Relaxed surfaces of NTi2Cd2 (P-3m1)

Miller indices refer to the conventional cell with roughly a = 3.0 Å, c = 9.6 Å. A slab's termination, or an adsorbate's site, needn't be the most stable one. Unless it was free, the lattice is the bulk crystal's, which may come from another functional.

A (0001) slab (4 Cd, 2 N and 4 Ti atoms), relaxed in r2SCAN:
10
Lattice="3.0761 0 0 -1.5381 2.664 0 0 0 31.0794" pbc="T T F"
Cd 0 1.776 7.301
Ti 1.538 0.888 9.705
N 0 0 10.797
Ti 0 1.776 11.888
Cd 1.538 0.888 14.281
Cd 0 1.776 16.799
Ti 1.538 0.888 19.191
N 0 0 20.283
Ti 0 1.776 21.374
Cd 1.538 0.888 23.778

A (01-11) slab (12 Cd, 6 N and 12 Ti atoms), relaxed in r2SCAN:
30
Lattice="3.0761 0 0 -1.5381 9.8101 0 0 0 29.054" pbc="T T F"
Cd 1.538 6.061 7.305
Ti 0 8.527 7.761
N 1.538 9.805 8.053
Ti 1.538 1.224 8.71
Cd 0 3.763 8.712
Cd 0 6.645 9.975
Ti 1.538 9.211 10.131
N 1.538 0.704 10.703
Ti 0 1.993 11.24
Cd 1.538 4.509 11.392
Cd 1.538 7.433 12.517
Ti 1.538 0.157 12.698
N 0 1.447 13.246
Ti 1.538 2.724 13.8
Cd 0 5.259 13.981
Cd 0 8.168 15.073
Ti 0 0.893 15.255
N 1.538 2.17 15.808
Ti 0 3.461 16.356
Cd 1.538 5.994 16.537
Cd 1.538 8.918 17.662
Ti 1.538 1.625 17.814
N 0 2.914 18.351
Ti 1.538 4.216 18.923
Cd 0 6.782 19.079
Ti 0 2.394 20.344
Cd 0 9.664 20.342
N 1.538 3.622 21.001
Ti 0 4.901 21.293
Cd 1.538 7.366 21.749

A (01-12) slab (12 Cd, 6 N and 12 Ti atoms), relaxed in r2SCAN:
30
Lattice="3.0761 0 0 0 10.8411 0 0 0 26.7846" pbc="T T F"
Cd 1.538 2.559 7.432
Cd 1.538 5.665 7.489
Ti 0 8.211 7.537
N 1.538 9.532 7.541
Ti 0 0.036 7.886
Cd 0 3.898 9.687
Ti 1.538 9.444 9.698
N 0 10.837 9.948
Cd 0 6.903 10.087
Ti 1.538 1.385 10.175
Cd 1.538 5.19 12.035
Ti 0 10.774 12.013
N 1.538 1.315 12.238
Cd 1.538 8.262 12.413
Ti 0 2.69 12.468
Ti 1.538 1.237 14.317
Cd 0 6.507 14.371
N 0 2.613 14.547
Cd 0 9.579 14.749
Ti 1.538 3.995 14.772
Ti 0 2.543 16.61
Cd 1.538 7.866 16.698
N 1.538 3.932 16.836
Cd 1.538 0.03 17.098
Ti 0 5.325 17.086
Ti 1.538 3.892 18.899
N 0 5.237 19.244
Ti 1.538 6.558 19.248
Cd 0 9.103 19.296
Cd 0 1.369 19.353

A (01-13) slab (12 Cd, 6 N and 12 Ti atoms), relaxed in r2SCAN:
30
Lattice="3.0761 0 0 -1.5381 12.3699 0 0 0 26.6382" pbc="T T F"
Cd 0 3.743 7.423
N 0 0.001 8.208
Ti 1.538 1.376 8.281
Ti 0 11.073 8.46
Cd 1.538 8.571 8.815
Cd 1.538 5.553 9.312
Ti 0 0.322 10.346
N 1.538 1.734 10.317
Ti 0 3.147 10.276
Cd 0 10.267 11.198
Cd 0 7.212 11.309
N 0 3.449 12.314
Ti 1.538 4.844 12.27
Ti 1.538 2.05 12.364
Cd 1.537 12.048 13.246
Cd 1.539 8.928 13.392
N 1.538 5.157 14.324
Ti 0 6.556 14.275
Ti 0 3.762 14.368
Cd 1.538 1.394 15.329
Cd 0 10.709 15.44
N 0 6.872 16.321
Ti 1.538 8.284 16.292
Ti 1.538 5.459 16.362
Cd 0 3.054 17.326
Cd 0 0.035 17.824
Ti 0 9.902 18.179
Ti 0 7.23 18.357
N 1.538 8.605 18.43
Cd 1.538 4.863 19.215

A (12-33) slab (22 Cd, 11 N and 22 Ti atoms), relaxed in r2SCAN:
55
Lattice="8.1387 0 0 -0.5813 9.9129 0 0 0 25.1257" pbc="T T F"
Cd 0.321 3.829 7.444
N 5.099 0.447 7.871
Ti 6.757 1.446 7.883
Ti 2.975 9.196 8.007
Cd 1.191 6.805 8.121
Cd 5.687 4.18 8.278
N 2.363 0.649 8.724
Ti 0.107 9.446 8.826
Ti 4.035 1.823 8.856
Cd 6.427 7.07 8.963
Cd 2.809 4.466 9.124
Ti 1.18 2.048 9.65
N 7.562 0.893 9.663
Ti 5.221 9.676 9.723
Cd 3.564 7.229 9.999
Cd -0.077 4.767 10.259
Ti 6.401 2.329 10.638
Ti 2.914 0.057 10.71
N 4.654 1.21 10.71
Cd 0.59 7.619 11.106
Cd 5.196 5.026 11.156
Ti 0.005 0.403 11.593
N 1.745 1.538 11.605
Ti 3.487 2.68 11.599
Cd 5.835 7.919 12.012
Cd 2.298 5.372 12.091
Ti 0.59 2.988 12.527
Ti 5.223 0.694 12.599
N 6.976 1.841 12.563
Cd 2.934 8.222 13.035
Cd 7.536 5.676 13.114
Ti 2.327 1.002 13.527
N 4.069 2.144 13.521
Ti 5.808 3.279 13.532
Cd 4.642 5.976 14.02
Cd 0.036 8.569 13.97
N 1.159 2.472 14.416
Ti 2.9 3.625 14.416
Ti 7.551 1.353 14.488
Cd 5.309 8.828 14.867
Cd 1.668 6.365 15.127
Ti 0.011 3.919 15.403
Ti 4.634 1.634 15.476
N 6.39 2.789 15.463
Cd 2.423 9.129 16.002
Cd 6.943 6.525 16.163
Ti 1.779 1.859 16.27
Ti 5.125 4.148 16.3
N 3.45 3.033 16.402
Cd -0.455 9.415 16.848
Cd 4.041 6.79 17.005
Ti 2.257 4.399 17.119
Ti 7.195 2.236 17.243
N 0.715 3.235 17.254
Cd 4.911 9.766 17.682

A (12-31) slab (22 Cd, 11 N and 22 Ti atoms), relaxed in r2SCAN:
55
Lattice="8.1387 0 0 -2.9067 9.495 0 0 0 25.3115" pbc="T T F"
Cd 1.791 6.046 7.394
Ti 3.557 8.414 7.674
N 8.008 0.093 7.769
Cd 3.286 3.475 7.942
Ti 1.559 1.044 7.955
Cd -1.099 6.158 8.34
Ti 0.678 8.517 8.53
N 5.271 0.114 8.653
Cd 0.45 3.648 8.809
Ti 6.943 1.246 9.004
Cd 4.144 6.114 9.239
Ti -2.34 8.571 9.46
N 2.327 0.196 9.627
Ti 4.08 1.313 9.825
Cd 5.75 3.741 9.82
Cd 1.211 6.269 10.453
Ti 2.911 8.662 10.481
N 7.559 0.302 10.705
Ti 1.169 1.415 10.862
Cd 2.865 3.84 10.944
Cd -1.722 6.388 11.388
Ti 0.002 8.812 11.412
N 4.648 0.43 11.654
Ti 6.392 1.546 11.882
Cd -0.038 3.935 11.885
Cd 3.534 6.498 12.401
Ti 5.228 8.913 12.455
N 1.744 0.534 12.656
Ti 3.492 1.65 12.856
Cd 5.186 4.065 12.911
Cd 0.619 6.628 13.426
Ti 2.328 9.017 13.429
N 6.978 0.638 13.657
Ti 0.579 1.751 13.899
Cd 2.303 4.175 13.924
Cd 5.855 6.723 14.368
Ti -0.588 9.148 14.449
N 4.067 0.766 14.606
Ti 5.809 1.901 14.831
Cd -0.63 4.294 14.858
Cd 2.97 6.821 15.492
Ti 4.64 9.25 15.486
N 1.161 0.872 15.684
Ti 2.921 1.992 15.852
Cd 4.576 4.448 16.072
Ti 1.777 9.316 16.307
Cd 0.131 6.915 16.502
N 6.356 0.954 16.658
Ti -0.096 2.046 16.782
Cd 1.68 4.405 16.971
Ti 1.929 0.024 17.356
Cd 5.434 7.087 17.369
N 3.619 0.975 17.542
Ti 5.163 2.149 17.637
Cd -1.21 4.517 17.917

A (12-32) slab (22 Cd, 11 N and 22 Ti atoms), relaxed in r2SCAN:
55
Lattice="8.1387 0 0 2.3253 9.6538 0 0 0 24.753" pbc="T T F"
Cd 3.268 3.477 7.457
Cd 7.03 6.22 7.52
N 8.009 0.121 7.562
Ti 8.792 8.601 7.592
Ti 1.544 1.081 7.652
Cd 8.578 3.779 8.25
N 5.273 0.236 8.436
Cd 4.117 6.417 8.416
Ti 5.921 8.777 8.426
Ti 6.943 1.401 8.673
Cd 5.726 3.985 9.206
Ti 2.895 8.93 9.343
N 2.334 0.4 9.397
Cd 9.401 6.457 9.398
Ti 4.091 1.529 9.503
Cd 2.859 4.159 10.368
Ti 8.152 9.113 10.352
N 7.558 0.621 10.46
Ti 1.174 1.736 10.503
Cd 6.428 6.726 10.551
Cd 8.11 4.359 11.251
Ti 5.236 9.361 11.266
N 4.655 0.839 11.397
Ti 6.392 1.99 11.499
Cd 3.512 6.956 11.468
Cd 5.193 4.598 12.268
Ti 2.317 9.575 12.291
N 1.744 1.05 12.377
Ti 3.496 2.179 12.462
Cd 8.759 7.156 12.485
Ti 5.234 0.11 13.254
Cd 2.301 4.798 13.285
N 6.972 1.261 13.356
Ti 0.578 2.393 13.487
Cd 5.842 7.395 13.502
Ti 2.315 0.365 14.25
Cd 7.524 5.028 14.202
N 4.069 1.479 14.293
Ti 5.8 2.641 14.401
Cd 2.954 7.595 14.385
Ti 7.536 0.571 15.25
N 1.154 1.701 15.356
Ti 2.918 2.824 15.41
Cd 4.551 5.297 15.355
Cd 8.226 7.77 15.547
Ti 4.684 0.7 16.08
N 6.353 1.865 16.317
Ti 8.031 2.978 16.327
Cd 1.696 5.338 16.337
Cd 5.374 7.975 16.503
Ti 1.944 1.02 17.101
N 3.618 1.98 17.191
Ti 5.16 3.153 17.161
Cd 6.922 5.534 17.233
Cd 2.545 8.277 17.296

A (10-11) slab (12 Cd, 6 N and 12 Ti atoms), relaxed in r2SCAN:
30
Lattice="3.0761 0 0 1.5381 9.8101 0 0 0 29.816" pbc="T T F"
Ti 3.076 7.422 7.648
Cd 3.076 4.659 8.339
Cd 1.538 2.13 8.506
N 1.538 8.366 8.473
Ti 3.076 9.128 9.637
Ti 1.538 6.748 9.9
Cd 1.538 4.026 11.039
Cd 3.076 1.398 11.099
N 3.076 7.616 11.069
Ti 1.538 8.427 12.197
Ti 3.076 6.099 12.491
Cd 3.076 3.322 13.572
N 1.538 6.917 13.621
Cd 1.538 0.688 13.685
Ti 3.076 7.714 14.768
Ti 1.538 5.395 15.048
Cd 1.538 2.611 16.131
N 3.076 6.193 16.195
Cd 1.538 9.787 16.244
Ti 1.538 7.01 17.325
Ti 3.076 4.682 17.619
Cd 3.076 1.901 18.717
N 1.538 5.493 18.747
Cd 3.076 9.083 18.777
Ti 3.076 6.361 19.916
Ti 1.538 3.981 20.179
Cd 1.538 1.169 21.31
N 3.076 4.743 21.343
Cd 1.538 8.45 21.477
Ti 1.538 5.687 22.168

A (11-23) slab (16 Cd, 8 N and 16 Ti atoms), relaxed in r2SCAN:
40
Lattice="5.328 0 0 2.664 10.5086 0 0 0 25.3224" pbc="T T F"
Ti 6.375 6.767 7.523
Cd 1.839 3.941 7.731
N 2.663 7.661 7.932
Cd 0.927 1.076 7.957
Ti 4.259 8.665 8.312
Ti 3.54 6.075 8.833
Cd 4.486 3.3 8.936
Cd 3.584 0.384 8.973
N 5.289 7.136 9.211
Ti 7.054 8.118 9.724
Ti 6.182 5.477 10.113
Cd 1.849 2.644 10.488
N 2.642 6.455 10.628
Cd 3.526 10.243 10.741
Ti 4.434 7.424 11.081
Ti 3.556 4.791 11.497
Cd 4.492 1.974 11.777
N 5.331 5.783 11.982
Cd 6.166 9.611 12.091
Ti 1.779 6.759 12.454
Ti 6.213 4.128 12.868
Cd 1.826 1.276 13.232
N 2.661 5.105 13.34
Cd 3.5 8.913 13.545
Ti 4.437 6.096 13.825
Ti 3.558 3.463 14.241
Cd 4.466 0.644 14.582
N 5.35 4.432 14.694
Cd 6.143 8.243 14.835
Ti 1.81 5.41 15.21
Ti 0.938 2.769 15.599
N 2.703 3.751 16.111
Cd 4.409 10.503 16.35
Cd 3.507 7.587 16.387
Ti 4.452 4.812 16.49
Ti 3.733 2.222 17.011
N 5.329 3.226 17.391
Cd 7.065 9.811 17.365
Cd 6.153 6.946 17.591
Ti 1.617 4.12 17.8

A (12-33) slab (44 Cd, 22 N and 44 Ti atoms), relaxed in r2SCAN:
110
Lattice="8.1387 0 0 -1.1627 19.8258 0 0 0 25.2687" pbc="T T F"
N 8.013 0.103 7.453
Ti 1.486 1.112 7.476
Ti 5.288 18.786 7.602
Cd 3.534 16.41 7.772
Cd 0.458 3.865 7.933
Cd 4.044 6.388 7.94
Cd -0.215 13.675 7.987
N 5.249 0.345 8.288
Ti 6.94 1.505 8.44
N 4.529 10.349 8.433
Ti 6.192 11.321 8.419
Ti 2.418 19.055 8.393
Cd 1.173 6.784 8.551
Ti 3.026 9.143 8.563
Cd 0.632 16.685 8.646
Cd 5.729 4.142 8.724
Cd 5.083 14.049 8.732
N 2.33 0.584 9.264
Ti 4.098 1.714 9.285
N 1.794 10.514 9.302
Ti -0.594 19.274 9.316
Cd 6.463 7.071 9.385
Ti 0.107 9.439 9.39
Ti 3.454 11.71 9.41
Cd 5.911 16.826 9.604
Cd 2.846 4.348 9.69
Cd 2.242 14.343 9.67
Ti 1.175 2.02 10.218
N 6.994 10.806 10.222
Ti 0.605 11.941 10.218
N 7.556 0.897 10.296
Ti 5.241 9.667 10.279
Ti 4.659 19.561 10.285
Cd -0.049 4.746 10.748
Cd 2.93 17.215 10.726
Cd 3.512 7.305 10.791
Cd -0.628 14.644 10.804
Ti 2.903 0.075 11.188
N 4.652 1.213 11.202
Ti 6.392 2.373 11.182
Ti 5.821 12.247 11.178
Ti 2.332 9.975 11.295
N 4.073 11.123 11.263
Cd 5.199 5.049 11.618
Cd 0.587 7.609 11.628
Cd 0.019 17.529 11.63
Cd 4.623 14.939 11.662
N 1.741 1.522 12.149
Ti 3.483 2.668 12.12
Ti -0.012 0.39 12.181
Ti -0.574 10.322 12.157
N 1.166 11.459 12.17
Ti 2.912 12.601 12.159
Cd 5.874 7.935 12.593
Cd 5.263 17.838 12.609
Cd 2.265 5.353 12.676
Cd 1.713 15.276 12.66
Ti 5.227 0.687 13.11
N 6.972 1.829 13.099
Ti 0.574 2.966 13.112
Ti 4.655 10.62 13.148
N 6.398 11.766 13.119
Ti 0.012 12.898 13.088
Cd 7.552 5.679 13.641
Cd 6.957 15.584 13.638
Cd 2.353 18.174 13.607
Cd 2.939 8.239 13.651
N 4.065 2.165 14.006
Ti 5.806 3.313 13.973
Ti 2.318 1.041 14.091
Ti 1.747 10.915 14.087
N 3.486 12.075 14.067
Ti 5.236 13.213 14.081
Cd 4.627 5.983 14.477
Cd 0.049 8.542 14.521
Cd 4.046 15.898 14.542
Cd -0.535 18.47 14.464
N 1.145 2.482 15.047
Ti 2.898 3.621 14.99
N 0.582 12.391 14.973
Ti 2.317 13.553 14.983
Ti 7.533 1.347 15.051
Ti 6.964 11.268 15.05
Cd 5.292 8.94 15.579
Cd 4.734 18.771 15.599
Cd 1.065 16.288 15.665
Ti 4.685 1.578 15.858
Ti -0.107 3.849 15.879
Cd 1.676 6.217 15.883
N 6.345 2.775 15.966
Ti 4.041 11.574 15.983
N 5.809 12.704 16.004
Ti -0.568 13.84 15.952
Cd 2.41 9.146 16.545
Cd 1.893 19.065 16.537
Cd 6.344 16.428 16.622
Ti 5.112 4.145 16.706
Cd 6.965 6.504 16.717
Ti 1.947 1.967 16.85
N 3.61 2.939 16.836
Ti 1.199 11.783 16.828
Ti 4.558 14.058 16.875
N 2.89 12.943 16.981
Cd 4.095 6.9 17.329
Cd -0.458 9.423 17.336
Cd -0.947 19.439 17.282
Cd 3.442 16.704 17.497
Ti 1.689 14.328 17.666
Ti 6.652 12.176 17.793
N 0.126 13.185 17.815

A (10-13) slab (24 Cd, 12 N and 24 Ti atoms), relaxed in r2SCAN:
60
Lattice="3.0761 0 0 0 24.7397 0 0 0 26.9" pbc="T T F"
N 0 24.46 7.515
Cd 1.538 7.377 7.957
Cd 0 19.691 7.951
Ti 1.538 10.349 8.129
Ti 0 22.679 8.147
Ti 1.538 0.236 8.534
Cd 0 15.546 8.701
Ti 0 12.539 8.772
Cd 1.538 3.238 8.859
N 1.538 23.043 9.423
N 0 10.639 9.461
Cd 0 5.638 9.84
Cd 1.538 17.961 9.799
Ti 1.538 21.009 10.032
Ti 0 8.666 10.055
Ti 1.538 10.916 10.811
Ti 0 23.273 10.794
Cd 0 1.505 10.875
Cd 1.538 13.882 10.921
N 0 21.295 11.426
N 1.538 8.942 11.458
Cd 1.538 3.973 11.911
Cd 0 16.34 11.861
Ti 0 19.309 12.036
Ti 1.538 6.958 12.073
Ti 0 9.179 12.835
Ti 1.538 21.533 12.806
Cd 0 12.159 13.005
Cd 1.538 24.541 12.977
N 1.538 19.571 13.431
N 0 7.212 13.469
Cd 0 2.241 13.923
Cd 1.538 14.623 13.895
Ti 0 5.249 14.094
Ti 1.538 17.604 14.065
Ti 0 19.825 14.827
Ti 1.538 7.473 14.864
Cd 1.538 10.443 15.039
Cd 0 22.809 14.989
N 0 17.84 15.442
N 1.538 5.487 15.474
Cd 1.538 0.537 16.025
Cd 0 12.901 15.979
Ti 1.538 3.509 16.106
Ti 0 15.866 16.089
Ti 1.538 18.116 16.845
Ti 0 5.774 16.868
Cd 0 8.821 17.101
Cd 1.538 21.145 17.06
N 1.538 16.143 17.439
N 0 3.739 17.477
Cd 0 23.544 18.041
Ti 1.538 14.244 18.128
Cd 1.538 11.236 18.199
Ti 0 1.807 18.366
Ti 1.538 4.104 18.753
Ti 0 16.433 18.771
Cd 1.538 7.091 18.949
Cd 0 19.405 18.944
N 1.538 2.323 19.385
